Relaxed structures from a DFT study of these cases:
- Cu on Ga's site with added H near the interface of amorphous Al2O3 on amorphous InGaZnO4
- Cu on Ga's site near the interface of amorphous Al2O3 on amorphous InGaZnO4

They can include metastable forms and reference structures, such as a clean host or a free molecule. Learned potentials proposed many of the starting structures, and made any amorphous part.

A periodic cell (Al52CuGa19HIn20O158Zn20, charge +4, net moment 1 μB), relaxed in r2SCAN:
271
Lattice="11 0 0 0 11 0 0 0 25.6374" pbc="T T T"
Ga 8.339 3.712 0.082
O 7.615 9.446 0.17
O 0.292 9.885 0.25
In 2.651 3.992 0.532
Zn 3.506 0.562 0.722
O 5.794 7.171 0.697
Zn 6.837 0.048 0.852
In 9.441 9.063 1.028
Ga 5.746 5.285 1.099
In 3.655 7.54 1.093
O 1.453 7.718 1.143
O 5.803 3.2 1.175
O 9.052 5.201 1.159
In 0.053 6.134 1.188
O 3.899 5.411 1.367
Zn 0.138 2.879 1.587
O 9.177 3.011 1.614
O 3.346 9.837 1.643
O 0.266 0.964 1.69
O 2.985 2.203 1.682
Zn 1.474 9.627 1.851
O 0.993 4.47 2.191
O 5.751 0.28 2.445
O 8.733 10.59 2.429
O 9.648 7.501 2.494
Ga 5.829 2.13 2.595
O 6.442 5.541 2.879
Zn 8.462 5.829 3.018
Ga 10.313 0.276 3.087
O 4.332 7.729 3.102
Ga 2.845 2.048 3.498
O 0.366 9.725 3.475
Zn 8.919 2.905 3.568
In 4.242 9.909 3.562
O 7.258 2.065 3.73
O 1.044 6.715 3.667
O 4.615 2.7 3.897
Ga 10.719 7.963 3.947
Zn 4.988 4.729 3.962
Ga 1.35 4.888 3.993
Zn 2.869 7.129 4.221
In 7.355 10.932 4.154
O 2.88 0.403 4.275
O 9.414 4.58 4.294
In 6.054 7.348 4.285
O 1.633 3.042 4.418
O 10.13 1.477 4.469
O 3.216 5.217 4.585
O 6 9.41 4.561
O 7.953 6.91 4.977
Zn 1.531 10.163 5.042
O 2.913 8.833 5.102
Ga 5.666 2.485 5.536
O 6.184 4.263 5.521
O 8.769 10.114 5.484
Zn 0.129 3.034 5.696
O 10.64 8.161 5.738
O 6.577 0.978 5.916
O 0.863 4.991 5.929
In 8.301 5.011 5.98
O 5.071 6.837 6.115
In 2.781 4.157 6.44
In 9.79 0.602 6.473
O 4.102 2.426 6.602
In 8.659 8.274 6.558
Zn 0.261 6.609 6.741
O 0.86 10.8 6.767
In 3.897 8.326 6.872
Zn 2.699 1.002 6.978
O 9.698 2.703 7.01
O 1.482 2.634 7.239
O 4.164 10.431 7.222
Zn 5.662 5.414 7.335
O 9.38 6.356 7.408
O 1.729 7.768 7.598
In 6.365 10.847 7.603
O 7.409 4.456 7.792
O 7.036 8.85 7.776
Ga 0.846 9.38 7.982
O 8.416 0.458 8.094
O 4.007 4.572 8.127
In 8.044 2.574 8.478
O 6.035 1.888 8.63
Ga 4.373 2.725 8.561
O 10.133 9.116 8.646
In 0.172 3.137 8.805
O 3.301 1.189 9.032
Zn 8.465 5.572 9.03
O 4.15 8.345 9.007
Ga 3.88 10.286 9.086
O 5.949 6.144 9.246
O 10.884 1.174 9.475
Zn 2.284 7.483 9.461
O 1.993 9.844 9.46
In 6.272 8.178 9.604
O 9.357 3.844 9.676
O 5.649 10.381 9.808
In 9.337 10.925 9.926
Zn 1.617 0.716 9.99
O 1.584 3.903 10.137
Ga 9.988 7.937 10.131
Ga 4.655 5.262 10.193
O 8.302 7.134 10.23
O 0.497 6.957 10.339
O 4.489 3.403 10.412
Zn 6.054 1.268 10.523
O 8.008 1.466 10.547
O 3.156 6.318 10.716
H 2.671 9.572 11.069
Ga 2.857 3.031 11.269
O 9.76 9.414 11.295
In 1.299 5.442 11.594
O 2.219 1.369 11.681
In 9.003 2.867 11.671
Cu 4.278 7.455 11.837
O 3.259 9.348 11.826
O 5.431 5.912 11.945
Zn 7.553 6.334 11.954
O 5.827 8.518 12.054
O 5.165 1.208 12.213
O 10.876 3.323 12.357
O 8.141 4.603 12.418
Zn 5.118 10.328 12.361
O 2.767 4.239 12.635
O 10.168 1.138 12.744
Ga 1.018 1.204 13.043
Ga 9.756 8.954 13.075
O 8.278 7.773 13.218
O 0.492 8.188 13.341
Zn 4.355 4.937 13.397
O 3.247 7.286 13.408
Ga 2.213 8.997 13.38
O 0.318 5.506 13.464
Ga 5.898 2.034 13.65
O 7.76 2.175 13.636
Ga 6.674 8.443 13.813
O 1.527 10.669 13.898
O 5.858 3.845 13.984
Al 7.727 4.057 14.045
Al 0.045 3.88 14.12
O 6.277 10.209 14.093
O 0.997 2.401 14.383
Al 0.535 6.858 14.529
O 9.516 10.003 14.547
In 9.297 1.154 14.799
O 9.391 3.647 14.866
O 7.477 5.575 15.026
O 3.127 9.178 15.067
O 5.726 7.599 15.24
Al 3.677 7.476 15.304
O 5.336 1.469 15.353
O 4.137 5.684 15.351
O 1.958 6.711 15.511
O 10.193 7.235 15.571
Al 1.979 10.411 15.65
Al 6.202 10.956 15.687
Al 5.841 5.69 15.822
O 3.076 3.405 15.862
O 0.646 4.273 15.932
Al 2.419 5.037 16.044
Al 8.63 6.512 16.037
Al 9.844 8.998 15.996
Al 1.442 2.498 16.111
O 7.846 0.372 16.227
O 2.288 0.971 16.31
O 8.194 8.284 16.308
O 0.473 9.667 16.34
Al 4.623 2.775 16.393
O 10.577 1.899 16.577
Al 9.84 3.604 16.692
O 5.784 4.107 16.769
O 5.548 9.755 16.809
Al 6.55 8.239 16.939
O 8.976 5.178 17.17
O 8.135 2.842 17.311
O 3.916 7.649 17.263
O 6.698 6.402 17.358
Al 7.319 4.36 17.615
O 2.725 10.107 17.688
Al 7.93 1.178 17.803
O 2.304 5.27 17.821
Al 4.204 9.29 17.85
O 4.334 1.921 17.891
Al 0.962 9.562 18.048
Al 2.669 1.036 18.132
O 1.587 2.586 18.061
Al 2.717 6.882 18.331
O 1.27 7.855 18.438
O 10.432 3.642 18.508
O 10.155 9.111 18.534
Al 10.923 1.794 18.594
O 6.522 0.539 18.671
O 6.805 8.499 18.72
O 0.898 0.188 18.814
O 9.348 0.857 18.798
Al 1.206 4.253 18.809
Al 7.234 6.779 19.15
O 7.479 4.759 19.336
Al 10.67 7.478 19.286
Al 5.139 1.531 19.433
Al 9.421 4.968 19.395
O 8.993 6.781 19.354
O 4.596 9.356 19.633
O 0.186 5.722 19.657
Al 9.496 10.325 19.652
Al 6.427 9.967 19.797
O 3.395 0.908 19.864
O 3.516 6.727 19.885
O 0.506 1.919 20.414
O 5.956 2.835 20.444
O 2.084 4.113 20.372
O 5.988 6.406 20.37
O 8.029 10.18 20.547
Al 1.033 0.203 20.692
Al 4.867 7.77 20.734
Al 6.125 4.649 20.805
O 5.606 0.367 20.91
O 0.155 8.027 20.929
O 2.186 9.818 20.885
O 9.634 4.355 21.037
Al 2.974 5.503 21.04
Al 3.843 10.538 20.953
O 10.523 10.316 21.055
Al 1.433 2.89 21.503
O 6.208 8.792 21.466
Al 0.059 5.486 21.645
O 4.386 4.624 21.705
Al 6.516 1.701 21.777
Al 1.761 8.274 21.823
O 1.672 6.392 21.875
O 3.642 8.125 22.033
Al 7.63 9.543 22.145
O 8.194 2.14 22.319
O 7.147 4.747 22.319
Al 8.715 3.885 22.418
O 1.012 0.512 22.519
O 2.802 2.369 22.52
O 0.628 3.98 22.605
O 9.972 6.168 22.802
O 3.914 10.872 22.796
Al 10.658 10.221 22.868
Al 4.174 3.374 22.958
O 9.119 9.075 22.968
O 5.612 2.341 23.164
O 7.062 10.996 23.155
Al 2.498 0.794 23.334
O 0.86 8.913 23.313
Al 6.648 5.722 23.718
O 5.1 6.41 23.683
Al 9.386 7.46 23.706
Al 4.197 7.856 23.665
Al 8.384 1.155 23.82
Al 5.359 10.766 23.82
O 9.344 3.831 24.119
O 9.949 0.398 24.163
O 7.681 7.114 24.17
Al 0.139 3.94 24.279
O 5.399 9.065 24.276
O 4.091 3.462 24.718
O 2.873 8.005 24.777
O 2.131 0.512 24.988
Al 1.093 8.379 25.032
Al 5.713 2.587 25.07
O 6.736 4.598 25.122
O 7.554 1.943 25.189
O 1.058 5.104 25.223
O 10.322 7.608 25.228
Al 6.625 8.146 25.177
O 5.224 0.758 25.299
O 0.471 2.526 25.265
Al 0.392 0.716 25.47

A periodic cell (Al52CuGa19HIn20O158Zn20, charge +4, net moment 1 μB), relaxed in r2SCAN:
271
Lattice="11 0 0 0 11 0 0 0 25.6374" pbc="T T T"
Ga 8.33 3.71 0.086
O 7.617 9.444 0.169
O 0.289 9.883 0.256
In 2.644 3.988 0.525
Zn 3.505 0.549 0.715
O 5.791 7.167 0.695
Zn 6.845 0.053 0.844
In 9.439 9.058 1.037
Ga 5.741 5.281 1.106
In 3.648 7.534 1.091
O 1.447 7.714 1.142
O 5.807 3.194 1.179
O 9.044 5.201 1.159
In 0.046 6.133 1.19
O 3.893 5.407 1.356
Zn 0.128 2.874 1.589
O 9.168 3.011 1.617
O 3.347 9.813 1.617
O 0.262 0.961 1.694
O 2.988 2.199 1.662
Zn 1.474 9.62 1.859
O 0.984 4.466 2.185
O 5.746 0.262 2.433
O 8.732 10.583 2.434
O 9.644 7.496 2.507
Ga 5.827 2.112 2.594
O 6.437 5.539 2.887
Zn 8.457 5.827 3.02
Ga 10.312 0.27 3.092
O 4.323 7.72 3.108
Ga 2.845 2.035 3.477
O 0.363 9.717 3.48
In 4.247 9.894 3.538
Zn 8.899 2.9 3.57
O 7.258 2.03 3.724
O 1.041 6.713 3.666
O 4.613 2.679 3.896
Zn 4.999 4.705 3.981
Ga 1.354 4.883 3.978
Ga 10.717 7.96 3.962
O 2.865 0.368 4.197
Zn 2.862 7.126 4.233
In 7.351 10.909 4.161
O 9.386 4.572 4.303
In 6.038 7.333 4.308
O 1.641 3.031 4.401
O 10.124 1.473 4.474
O 3.219 5.212 4.564
O 5.986 9.396 4.567
O 7.944 6.912 4.995
Zn 1.541 10.179 5.041
O 2.902 8.824 5.126
Ga 5.651 2.451 5.548
O 6.188 4.223 5.526
O 8.774 10.09 5.483
Zn 0.103 3.02 5.664
O 10.647 8.14 5.758
O 6.568 0.944 5.92
O 0.848 4.96 5.9
In 8.258 5.011 5.981
O 5.085 6.839 6.156
In 2.767 4.106 6.391
In 9.779 0.584 6.477
O 4.083 2.372 6.593
In 8.658 8.264 6.579
Zn 0.276 6.574 6.739
O 0.833 10.767 6.763
In 3.901 8.342 6.881
O 9.684 2.682 7.012
Zn 2.685 0.978 7.058
O 1.457 2.579 7.191
O 4.118 10.453 7.281
Zn 5.618 5.436 7.433
O 9.395 6.341 7.42
In 6.329 10.85 7.634
O 1.702 7.697 7.687
O 7.384 4.49 7.814
O 7.048 8.857 7.821
O 3.955 4.554 8.05
Ga 0.834 9.332 7.954
O 8.394 0.462 8.098
In 8.03 2.593 8.457
Ga 4.366 2.768 8.544
O 6.025 1.915 8.595
O 10.11 9.09 8.63
In 0.194 3.048 8.787
Zn 8.504 5.542 9.028
O 4.205 8.371 8.985
O 3.291 1.229 9.128
Ga 3.86 10.292 9.17
O 5.89 6.122 9.364
O 1.981 9.773 9.424
O 10.903 1.102 9.474
Zn 2.442 7.618 9.544
In 6.258 8.172 9.638
O 9.403 3.833 9.658
O 5.636 10.44 9.834
In 9.283 10.974 9.934
Zn 1.593 0.574 10.075
O 1.621 3.728 10.138
Ga 9.849 8.006 10.111
O 8.282 7.081 10.219
O 4.554 3.454 10.398
Ga 4.601 5.345 10.385
Zn 6.029 1.341 10.5
O 7.987 1.532 10.541
O 3.007 6.236 10.666
O 0.377 7.119 10.754
Ga 2.978 2.863 11.223
O 9.656 9.455 11.297
In 1.396 5.222 11.604
H 0.51 7.581 11.627
O 2.244 1.262 11.719
In 9.002 2.917 11.66
O 6.078 8.462 11.87
Zn 7.502 6.372 11.964
O 3.588 9.274 12.008
O 5.335 6.028 12.147
O 5.168 1.283 12.205
Cu 4.447 7.656 12.22
Zn 5.157 10.382 12.344
O 10.863 3.385 12.368
O 8.108 4.637 12.405
O 2.85 4.048 12.622
O 10.178 1.172 12.732
Ga 1.028 1.202 13.065
Ga 9.75 8.997 13.08
O 0.514 8.216 13.221
O 8.335 7.762 13.254
Ga 2.298 9.061 13.331
O 3.132 7.207 13.401
Zn 4.292 4.908 13.476
O 0.432 5.503 13.463
O 7.766 2.203 13.632
Ga 5.901 2.076 13.65
Ga 6.73 8.441 13.807
O 1.512 10.657 13.915
O 5.863 3.873 14.019
Al 7.726 4.083 14.04
O 6.293 10.197 14.048
Al 0.05 3.901 14.138
O 0.98 2.409 14.389
Al 0.6 6.903 14.471
O 9.531 10.035 14.553
In 9.299 1.19 14.799
O 9.393 3.685 14.861
O 7.484 5.595 15.018
O 3.129 9.168 15.068
O 5.735 7.599 15.204
O 5.327 1.465 15.336
Al 3.628 7.464 15.313
O 4.119 5.692 15.38
O 10.217 7.267 15.479
O 1.931 6.722 15.569
Al 1.988 10.398 15.665
Al 6.199 10.952 15.656
Al 5.841 5.695 15.81
O 3.068 3.414 15.865
O 0.639 4.272 15.95
Al 8.677 6.517 15.979
Al 9.855 9.006 15.988
Al 1.436 2.499 16.117
Al 2.396 5.042 16.076
O 7.836 0.387 16.206
O 2.28 0.972 16.306
O 8.214 8.271 16.299
O 0.479 9.659 16.346
Al 4.622 2.778 16.388
O 10.567 1.91 16.572
Al 9.84 3.623 16.697
O 5.785 4.108 16.76
O 5.557 9.748 16.782
Al 6.562 8.231 16.928
O 8.984 5.207 17.149
O 8.137 2.86 17.3
O 3.912 7.651 17.263
O 6.67 6.404 17.36
Al 7.321 4.384 17.6
O 2.727 10.107 17.676
Al 7.923 1.191 17.788
O 2.301 5.268 17.847
Al 4.213 9.293 17.836
O 4.329 1.922 17.884
Al 2.665 1.038 18.13
O 1.579 2.588 18.062
Al 0.962 9.559 18.056
Al 2.717 6.886 18.338
O 10.422 3.65 18.512
O 1.269 7.856 18.453
O 10.155 9.112 18.536
Al 10.916 1.798 18.595
O 6.519 0.543 18.66
O 6.813 8.507 18.708
O 0.898 0.19 18.808
O 9.341 0.859 18.784
Al 1.197 4.253 18.825
Al 7.232 6.784 19.143
O 7.485 4.764 19.327
Al 10.666 7.48 19.298
Al 5.138 1.534 19.426
Al 9.416 4.973 19.413
O 8.989 6.785 19.363
O 4.597 9.357 19.622
Al 9.491 10.329 19.648
O 0.18 5.724 19.671
Al 6.426 9.97 19.789
O 3.393 0.909 19.857
O 3.516 6.727 19.891
O 0.499 1.922 20.41
O 5.958 2.837 20.438
O 2.076 4.11 20.384
O 5.989 6.408 20.365
O 8.026 10.188 20.544
Al 1.031 0.204 20.689
Al 4.865 7.77 20.733
Al 6.123 4.651 20.803
O 5.604 0.369 20.902
O 0.151 8.033 20.939
O 2.183 9.819 20.88
Al 3.842 10.538 20.947
O 9.632 4.352 21.047
Al 2.972 5.502 21.044
O 10.519 10.322 21.05
Al 1.425 2.882 21.512
O 6.207 8.794 21.457
O 4.386 4.622 21.7
Al 0.06 5.483 21.656
Al 6.514 1.701 21.773
Al 1.761 8.277 21.826
O 1.673 6.393 21.881
O 3.642 8.134 22.032
Al 7.628 9.544 22.14
O 8.191 2.137 22.319
O 7.143 4.747 22.318
Al 8.708 3.881 22.423
O 1.01 0.519 22.512
O 2.802 2.368 22.52
O 0.623 3.975 22.612
O 9.972 6.171 22.806
O 3.913 10.871 22.79
Al 10.655 10.223 22.864
Al 4.174 3.373 22.955
O 9.116 9.074 22.962
O 5.612 2.341 23.16
O 7.058 10.993 23.151
Al 2.497 0.792 23.331
O 0.859 8.921 23.315
Al 6.642 5.72 23.72
O 5.094 6.406 23.673
Al 9.38 7.462 23.708
Al 4.193 7.853 23.664
Al 8.38 1.15 23.82
Al 5.356 10.762 23.817
O 9.336 3.829 24.124
O 9.948 0.396 24.16
O 7.675 7.113 24.169
Al 0.13 3.936 24.285
O 5.396 9.061 24.274
O 4.09 3.461 24.715
O 2.866 7.996 24.772
O 2.125 0.507 24.983
Al 1.089 8.379 25.034
Al 5.709 2.586 25.071
O 6.729 4.593 25.122
O 7.551 1.934 25.191
O 1.049 5.102 25.223
O 10.315 7.609 25.229
Al 6.623 8.146 25.18
O 5.22 0.756 25.293
O 0.464 2.52 25.267
Al 0.39 0.711 25.474

A periodic cell (Al52CuGa19HIn20O158Zn20, charge +1), relaxed in r2SCAN:
271
Lattice="11 0 0 0 11 0 0 0 25.6374" pbc="T T T"
O 7.578 9.489 0.217
O 0.279 9.919 0.237
Ga 8.303 3.753 0.307
In 2.577 3.95 0.496
Zn 6.951 0.257 0.691
Zn 3.553 0.542 0.676
O 5.711 7.19 0.654
In 9.412 9.094 1.045
Ga 5.696 5.304 1.074
O 8.976 5.326 1.091
In 3.585 7.521 1.078
O 1.396 7.724 1.13
O 5.851 3.232 1.176
In 10.954 6.147 1.158
O 3.842 5.39 1.318
O 9.08 2.661 1.609
Zn 10.983 2.895 1.63
O 3.337 9.829 1.617
O 0.408 0.973 1.739
O 3.089 2.2 1.651
Zn 1.46 9.644 1.84
O 0.931 4.47 2.171
O 5.825 0.294 2.364
O 9.627 7.546 2.526
O 8.783 10.608 2.46
Ga 5.786 2.126 2.577
O 6.397 5.56 2.867
Zn 8.446 5.813 2.943
Ga 10.357 0.312 3.08
O 4.304 7.707 3.087
Ga 2.835 2.023 3.443
Zn 8.842 2.886 3.503
O 0.384 9.734 3.489
In 4.256 9.89 3.512
O 1.033 6.72 3.686
O 7.147 2.112 3.837
O 4.586 2.697 3.901
Zn 4.986 4.707 3.968
Ga 1.321 4.885 3.959
Ga 10.714 7.984 3.962
In 7.364 10.926 4.125
O 2.897 0.38 4.224
Zn 2.857 7.123 4.228
O 9.367 4.554 4.256
In 6.033 7.33 4.295
O 1.633 3.024 4.367
O 10.1 1.473 4.487
O 6.014 9.393 4.477
O 3.2 5.202 4.557
O 7.926 6.901 5.013
Zn 1.56 10.172 5.042
O 2.922 8.825 5.106
Ga 5.73 2.444 5.494
O 6.174 4.255 5.545
O 8.743 10.078 5.493
Zn 0.094 2.975 5.632
O 10.645 8.139 5.76
O 6.559 0.895 5.935
O 0.839 4.933 5.896
In 8.308 5.003 5.969
O 5.051 6.835 6.131
In 2.768 4.051 6.341
In 9.761 0.559 6.488
O 4.149 2.39 6.603
In 8.662 8.247 6.592
Zn 0.302 6.571 6.743
O 0.815 10.754 6.747
In 3.824 8.285 6.914
Zn 2.735 0.936 7.007
O 9.706 2.656 7.019
O 1.487 2.529 7.141
O 4.113 10.401 7.248
Zn 5.698 5.412 7.334
O 9.422 6.317 7.393
O 1.72 7.716 7.646
In 6.356 10.811 7.649
O 7.438 4.474 7.809
O 7.032 8.802 7.807
Ga 0.803 9.325 7.945
O 3.96 4.56 8.036
O 8.418 0.441 8.14
In 8.072 2.579 8.52
Ga 4.386 2.674 8.549
O 6.069 1.902 8.638
O 10.091 9.086 8.637
In 0.234 3.042 8.755
Zn 8.59 5.52 9.032
O 4.148 8.337 9.017
O 3.292 1.161 9.06
Ga 3.855 10.245 9.143
O 5.819 6.086 9.319
O 1.947 9.783 9.415
O 10.929 1.124 9.52
O 9.458 3.814 9.648
In 6.234 8.112 9.628
Zn 2.246 7.675 9.672
Ga 4.263 5.283 9.835
O 5.651 10.424 9.754
O 1.692 3.842 9.999
In 9.34 10.934 9.986
Zn 1.639 0.592 10.086
Ga 9.934 7.926 10.134
O 8.284 7.062 10.208
O 4.472 3.456 10.335
O 0.43 6.952 10.372
Zn 6.114 1.255 10.528
O 8.061 1.522 10.585
O 3.07 6.311 10.742
Ga 2.892 3.019 11.245
O 9.729 9.385 11.313
In 1.148 5.306 11.502
O 2.219 1.386 11.71
In 9.209 2.843 11.725
O 6.026 8.601 11.823
Zn 7.593 6.305 11.965
O 3.506 9.275 11.976
O 5.25 1.263 12.229
Cu 4.494 7.685 12.18
O 10.968 3.696 12.265
O 8.133 4.545 12.373
Zn 5.07 10.385 12.435
O 5.597 6.288 12.5
O 2.867 4.267 12.578
O 10.145 1.053 12.745
Ga 0.958 1.269 13.036
Ga 9.787 8.979 13.116
H 2.722 6.371 13.248
O 8.342 7.753 13.232
Zn 4.495 4.851 13.297
Ga 2.219 9.147 13.31
O 3.165 7.217 13.428
O 0.537 8.283 13.429
O 0.678 5.644 13.618
Ga 5.993 2.038 13.686
O 7.84 2.194 13.753
Ga 6.705 8.356 13.776
O 1.569 10.769 13.924
O 5.933 3.843 14.007
Al 7.811 4.086 14.046
Al 0.123 4.023 14.059
O 6.27 10.132 14.061
O 1.031 2.523 14.319
O 9.523 9.944 14.63
Al 0.619 6.988 14.68
In 9.347 1.066 14.785
O 9.484 3.838 14.825
O 7.496 5.595 15.029
O 3.133 9.158 15.014
O 5.718 7.605 15.243
O 4.137 5.694 15.338
O 5.352 1.435 15.35
Al 3.678 7.484 15.418
O 1.994 6.775 15.722
O 10.208 7.236 15.661
Al 2.02 10.412 15.669
Al 6.211 10.908 15.659
O 3.106 3.392 15.834
Al 5.847 5.668 15.797
Al 1.443 2.517 16.067
O 0.705 4.277 16.05
Al 2.487 5.037 16.079
Al 8.633 6.5 16.087
Al 9.845 8.988 16.118
O 7.844 0.304 16.21
O 2.287 0.995 16.295
O 8.181 8.264 16.346
O 0.522 9.643 16.35
O 10.565 1.879 16.447
Al 4.625 2.743 16.402
Al 9.846 3.579 16.651
O 5.774 4.088 16.753
O 5.531 9.747 16.788
Al 6.519 8.217 16.936
O 8.1 2.795 17.223
O 8.944 5.132 17.196
O 6.679 6.385 17.347
O 3.964 7.663 17.312
Al 7.3 4.303 17.619
O 2.757 10.142 17.637
Al 7.915 1.142 17.767
O 4.328 1.922 17.919
O 2.537 5.214 17.852
Al 4.221 9.309 17.878
O 1.563 2.582 18.046
Al 2.66 1.059 18.135
Al 1.01 9.581 18.065
Al 2.74 6.868 18.363
O 10.344 3.51 18.483
O 10.185 9.096 18.494
O 6.506 0.522 18.644
Al 10.909 1.787 18.631
Al 1.173 4.303 18.641
O 1.387 7.953 18.569
O 9.348 0.804 18.736
O 6.74 8.492 18.712
O 0.906 0.202 18.809
O 0.134 5.749 18.877
Al 7.212 6.775 19.144
Al 9.473 5.044 19.202
O 7.478 4.738 19.325
O 8.953 6.837 19.308
Al 10.704 7.436 19.262
Al 5.14 1.506 19.469
O 4.561 9.342 19.646
Al 9.489 10.291 19.638
Al 6.396 9.962 19.801
O 3.358 0.877 19.872
O 3.469 6.736 19.964
O 1.886 4.243 20.346
O 5.959 6.383 20.347
O 0.464 1.913 20.43
O 6.003 2.799 20.452
O 8.011 10.166 20.508
Al 0.991 0.197 20.707
Al 6.163 4.619 20.79
Al 4.859 7.756 20.761
O 2.083 9.759 20.843
O 5.583 0.348 20.879
O 9.78 4.713 20.933
O 0.116 7.481 20.99
Al 3.771 10.473 20.957
Al 2.958 5.469 21.074
O 10.466 10.354 21.06
Al 1.301 2.996 21.476
O 6.218 8.775 21.46
O 4.389 4.568 21.639
Al 6.61 1.659 21.822
Al 0.063 5.787 21.808
Al 1.673 8.176 21.771
O 3.624 8.251 22.013
Al 7.604 9.617 22.142
O 8.276 2.342 22.248
O 1.83 6.283 22.16
O 7.199 4.855 22.299
Al 8.885 4.196 22.387
O 1.007 0.474 22.521
O 2.698 2.457 22.497
O 0.435 3.974 22.633
O 3.878 10.94 22.763
Al 4.15 3.366 22.92
Al 10.618 10.244 22.86
O 6.998 0.104 23.009
O 9.075 9.081 22.988
O 5.617 2.394 23.13
O 9.793 5.943 23.084
Al 2.474 0.856 23.306
O 0.778 8.863 23.271
O 5.036 6.444 23.595
Al 4.155 7.914 23.64
Al 6.589 5.761 23.707
Al 5.36 10.836 23.75
Al 9.288 7.464 23.762
Al 8.712 1.725 23.872
O 10.01 0.536 24.18
O 9.32 3.546 24.206
O 7.589 7.169 24.193
Al 0.106 3.941 24.33
O 5.37 9.128 24.251
O 4.064 3.475 24.688
O 2.839 8.059 24.771
O 2.151 0.535 24.966
Al 5.721 2.649 25.024
Al 1.052 8.402 25.01
O 6.698 4.609 25.096
O 5.205 0.814 25.24
O 7.51 1.957 25.181
O 1.004 5.156 25.21
O 10.276 7.668 25.227
Al 6.567 8.225 25.201
O 0.593 2.582 25.344
Al 0.446 0.749 25.501
